Relaxed structures from a DFT study of C on Al's site next to Y on Al's site in Al2O3 (R-3c)

They can include metastable forms, forms that only their symmetry keeps from distorting, and reference structures, such as a clean host or a free molecule. Many lattices were held, and may come from another functional. Learned potentials proposed many of the starting structures, and made any amorphous part.

A supercell with the defect (30 Al, 1 C, 48 O and 1 Y atoms, charge +1), relaxed in r2SCAN:
80
Lattice="4.7596 8.2438 0 9.5191 0 0 4.7596 -2.7479 -8.6642" pbc="T T T"
Al 9.61 -0.039 -8.491
Al 14.198 -0.033 -8.472
Al 11.892 4.092 -8.433
Al 16.658 4.161 -8.42
O 5.619 -1.336 -7.684
O 8.11 -0.37 -7.713
O 12.699 5.461 -7.714
O 10.448 -1.422 -7.573
O 12.562 -0.123 -7.589
O 10.227 1.504 -7.571
O 14.716 1.467 -7.601
O 12.757 2.756 -7.56
O 8.199 2.965 -7.591
O 15.028 3.947 -7.562
O 17.371 5.633 -7.58
O 10.313 4.088 -7.514
Y 7.172 1.229 -7.013
Al 14.221 5.431 -6.854
Al 11.876 1.37 -6.75
Al 9.522 5.603 -6.837
Al 11.86 -1.372 -6.268
Al 14.23 2.738 -6.241
Al 9.563 2.825 -6.237
O 4.048 -1.495 -5.416
C 7.155 -1.415 -5.366
O 11.129 0.111 -5.409
O 13.349 1.34 -5.391
O 11.192 2.66 -5.387
O 8.852 4.314 -5.389
O 13.549 4.261 -5.397
O 15.646 5.527 -5.41
O 11.251 5.717 -5.372
O 8.453 -1.412 -5.334
O 6.513 -0.296 -5.318
O 8.648 1.44 -5.301
O 6.351 2.617 -5.327
Al 7.118 4.135 -4.594
Al 4.688 -0.041 -4.509
Al 9.533 0.09 -4.489
Al 11.958 4.081 -4.51
Al 11.902 1.37 -4.08
Al 7.202 1.477 -4.014
Al 14.309 5.426 -4.023
Al 9.414 5.495 -4.012
O 3.285 -0.027 -3.263
O 5.524 1.198 -3.31
O 10.465 4.164 -3.285
O 7.783 5.404 -3.267
O 14.96 6.987 -3.293
O 8.047 0.035 -3.223
O 10.272 1.282 -3.208
O 7.899 2.93 -3.245
O 12.638 2.857 -3.246
O 5.676 4.081 -3.222
O 12.651 5.382 -3.215
O 10.237 6.933 -3.218
Al 4.759 2.678 -2.419
Al 9.549 2.787 -2.394
Al 7.097 6.884 -2.393
Al 11.913 6.867 -2.351
Al 4.747 -0.052 -1.902
Al 9.519 0.031 -1.89
Al 7.12 4.125 -1.928
Al 11.927 4.11 -1.89
O 4.064 1.447 -1.185
O 1.644 -0.133 -1.109
O 6.402 -0.138 -1.072
O 8.748 1.505 -1.118
O 6.232 2.719 -1.106
O 10.986 2.78 -1.059
O 4.045 4.02 -1.064
O 8.767 4.017 -1.133
O 6.385 5.605 -1.088
O 8.592 6.802 -1.139
O 13.365 6.898 -1.097
O 11.191 5.576 -1.024
Al 7.133 1.355 -0.238
Al 4.768 5.525 -0.237
Al 9.47 5.474 -0.24
Al 2.415 1.284 -0.115

A supercell with the defect (30 Al, 1 C, 48 O and 1 Y atoms, charge +1), relaxed in HSE06:
80
Lattice="4.7596 8.2438 0 9.5191 0 0 4.7596 -2.7479 -8.6642" pbc="T T T"
Al 9.608 -0.038 -8.492
Al 14.198 -0.033 -8.472
Al 11.892 4.091 -8.431
Al 16.658 4.159 -8.42
O 5.617 -1.337 -7.688
O 8.103 -0.359 -7.724
O 12.7 5.463 -7.717
O 10.446 -1.422 -7.572
O 12.562 -0.124 -7.588
O 10.227 1.505 -7.57
O 14.727 1.468 -7.603
O 12.76 2.754 -7.56
O 8.196 2.957 -7.593
O 15.028 3.947 -7.563
O 17.368 5.632 -7.58
O 10.311 4.089 -7.514
Y 7.175 1.23 -6.992
Al 14.221 5.43 -6.858
Al 11.876 1.37 -6.752
Al 9.519 5.604 -6.841
Al 11.859 -1.372 -6.266
Al 14.229 2.738 -6.24
Al 9.565 2.827 -6.237
O 4.048 -1.496 -5.416
C 7.155 -1.417 -5.362
O 11.129 0.112 -5.408
O 13.351 1.338 -5.392
O 11.194 2.661 -5.388
O 8.85 4.314 -5.389
O 13.549 4.261 -5.397
O 15.645 5.527 -5.41
O 11.255 5.721 -5.369
O 8.446 -1.411 -5.333
O 6.515 -0.303 -5.319
O 8.647 1.441 -5.298
O 6.352 2.616 -5.326
Al 7.118 4.136 -4.595
Al 4.686 -0.043 -4.507
Al 9.533 0.091 -4.486
Al 11.96 4.082 -4.51
Al 11.902 1.37 -4.08
Al 7.203 1.479 -4.004
Al 14.309 5.425 -4.021
Al 9.413 5.494 -4.011
O 3.284 -0.027 -3.263
O 5.525 1.197 -3.311
O 10.465 4.165 -3.287
O 7.782 5.404 -3.267
O 14.959 6.987 -3.293
O 8.047 0.035 -3.221
O 10.272 1.281 -3.208
O 7.9 2.932 -3.243
O 12.638 2.857 -3.248
O 5.678 4.08 -3.223
O 12.653 5.382 -3.215
O 10.236 6.933 -3.218
Al 4.758 2.677 -2.421
Al 9.551 2.788 -2.395
Al 7.096 6.884 -2.394
Al 11.913 6.867 -2.352
Al 4.747 -0.053 -1.899
Al 9.519 0.032 -1.886
Al 7.12 4.126 -1.926
Al 11.928 4.11 -1.888
O 4.066 1.447 -1.189
O 1.644 -0.133 -1.11
O 6.402 -0.138 -1.072
O 8.747 1.505 -1.118
O 6.232 2.719 -1.105
O 10.983 2.78 -1.066
O 4.047 4.021 -1.07
O 8.767 4.017 -1.131
O 6.385 5.605 -1.087
O 8.592 6.8 -1.139
O 13.365 6.899 -1.096
O 11.192 5.578 -1.028
Al 7.132 1.354 -0.239
Al 4.766 5.524 -0.239
Al 9.472 5.473 -0.241
Al 2.414 1.286 -0.117

A supercell with the defect (30 Al, 1 C, 48 O and 1 Y atoms, charge +1), relaxed in PBEsol:
80
Lattice="4.7596 8.2438 0 9.5191 0 0 4.7596 -2.7479 -8.6642" pbc="T T T"
Al 9.608 -0.036 -8.485
Al 14.2 -0.035 -8.469
Al 11.892 4.092 -8.435
Al 16.656 4.16 -8.418
O 5.626 -1.334 -7.676
O 8.112 -0.375 -7.688
O 12.693 5.465 -7.708
O 10.45 -1.421 -7.573
O 12.563 -0.124 -7.59
O 10.227 1.505 -7.571
O 14.719 1.466 -7.594
O 12.76 2.757 -7.562
O 8.194 2.961 -7.585
O 15.027 3.947 -7.561
O 17.372 5.632 -7.579
O 10.311 4.082 -7.516
Y 7.171 1.231 -7.014
Al 14.219 5.438 -6.851
Al 11.879 1.37 -6.752
Al 9.527 5.599 -6.835
Al 11.865 -1.373 -6.266
Al 14.231 2.74 -6.238
Al 9.561 2.818 -6.235
O 4.049 -1.496 -5.416
C 7.156 -1.414 -5.37
O 11.132 0.111 -5.41
O 13.348 1.341 -5.391
O 11.193 2.657 -5.388
O 8.854 4.315 -5.392
O 13.549 4.262 -5.397
O 15.645 5.527 -5.413
O 11.245 5.718 -5.377
O 8.458 -1.418 -5.334
O 6.517 -0.289 -5.321
O 8.643 1.438 -5.308
O 6.352 2.608 -5.332
Al 7.119 4.133 -4.602
Al 4.692 -0.04 -4.514
Al 9.531 0.086 -4.496
Al 11.955 4.083 -4.515
Al 11.902 1.369 -4.078
Al 7.2 1.472 -4.017
Al 14.307 5.426 -4.022
Al 9.416 5.496 -4.012
O 3.287 -0.026 -3.261
O 5.523 1.196 -3.307
O 10.467 4.164 -3.284
O 7.779 5.403 -3.271
O 14.959 6.988 -3.293
O 8.047 0.032 -3.225
O 10.272 1.28 -3.208
O 7.901 2.932 -3.25
O 12.635 2.858 -3.244
O 5.678 4.078 -3.225
O 12.649 5.382 -3.216
O 10.239 6.935 -3.221
Al 4.759 2.68 -2.42
Al 9.549 2.785 -2.397
Al 7.096 6.884 -2.398
Al 11.911 6.867 -2.355
Al 4.744 -0.049 -1.899
Al 9.519 0.03 -1.889
Al 7.122 4.125 -1.928
Al 11.927 4.11 -1.888
O 4.059 1.453 -1.178
O 1.645 -0.132 -1.108
O 6.4 -0.138 -1.072
O 8.748 1.506 -1.122
O 6.232 2.719 -1.108
O 10.989 2.776 -1.053
O 4.046 4.019 -1.062
O 8.771 4.015 -1.132
O 6.385 5.605 -1.091
O 8.59 6.801 -1.141
O 13.362 6.897 -1.094
O 11.19 5.577 -1.023
Al 7.133 1.354 -0.241
Al 4.768 5.527 -0.236
Al 9.471 5.475 -0.239
Al 2.415 1.289 -0.114

A supercell with the defect (30 Al, 1 C, 48 O and 1 Y atoms, charge +1), relaxed in RPBE:
80
Lattice="4.7596 8.2438 0 9.5191 0 0 4.7596 -2.7479 -8.6642" pbc="T T T"
Al 9.611 -0.036 -8.484
Al 14.199 -0.038 -8.469
Al 11.892 4.092 -8.435
Al 16.655 4.164 -8.418
O 5.626 -1.332 -7.673
O 8.117 -0.379 -7.684
O 12.693 5.462 -7.704
O 10.448 -1.423 -7.572
O 12.563 -0.12 -7.59
O 10.227 1.502 -7.569
O 14.715 1.461 -7.591
O 12.756 2.756 -7.561
O 8.194 2.97 -7.581
O 15.03 3.95 -7.559
O 17.376 5.631 -7.578
O 10.315 4.087 -7.514
Y 7.173 1.234 -7.031
Al 11.878 1.37 -6.752
Al 14.218 5.438 -6.85
Al 9.53 5.601 -6.833
Al 11.866 -1.374 -6.264
Al 14.231 2.74 -6.237
Al 9.561 2.82 -6.233
O 4.048 -1.492 -5.416
C 7.156 -1.413 -5.375
O 11.129 0.107 -5.41
O 13.352 1.34 -5.39
O 11.191 2.661 -5.387
O 8.853 4.313 -5.39
O 13.547 4.259 -5.396
O 15.649 5.526 -5.412
O 11.245 5.713 -5.386
O 8.462 -1.415 -5.343
O 6.513 -0.287 -5.326
O 8.647 1.438 -5.312
O 6.352 2.611 -5.335
Al 7.12 4.132 -4.605
Al 4.693 -0.039 -4.513
Al 9.531 0.086 -4.497
Al 11.955 4.083 -4.514
Al 11.902 1.369 -4.078
Al 7.201 1.473 -4.022
Al 14.309 5.425 -4.022
Al 9.414 5.496 -4.01
O 3.282 -0.027 -3.261
O 5.526 1.199 -3.308
O 7.903 2.928 -3.251
O 10.464 4.165 -3.283
O 7.779 5.406 -3.271
O 14.96 6.985 -3.294
O 8.044 0.033 -3.226
O 10.274 1.284 -3.208
O 12.638 2.855 -3.243
O 5.673 4.076 -3.223
O 12.652 5.385 -3.215
O 10.241 6.93 -3.219
Al 4.76 2.677 -2.42
Al 9.55 2.786 -2.397
Al 7.095 6.884 -2.397
Al 11.912 6.868 -2.355
Al 4.744 -0.05 -1.899
Al 9.52 0.031 -1.889
Al 7.121 4.125 -1.929
Al 11.928 4.109 -1.887
O 4.055 1.449 -1.179
O 1.643 -0.127 -1.108
O 6.398 -0.134 -1.072
O 8.746 1.502 -1.121
O 6.235 2.719 -1.108
O 10.995 2.775 -1.05
O 4.041 4.024 -1.056
O 8.769 4.019 -1.133
O 6.383 5.602 -1.09
O 8.594 6.8 -1.14
O 13.367 6.899 -1.095
O 11.19 5.571 -1.019
Al 7.133 1.354 -0.239
Al 4.768 5.53 -0.234
Al 9.471 5.474 -0.238
Al 2.416 1.288 -0.112
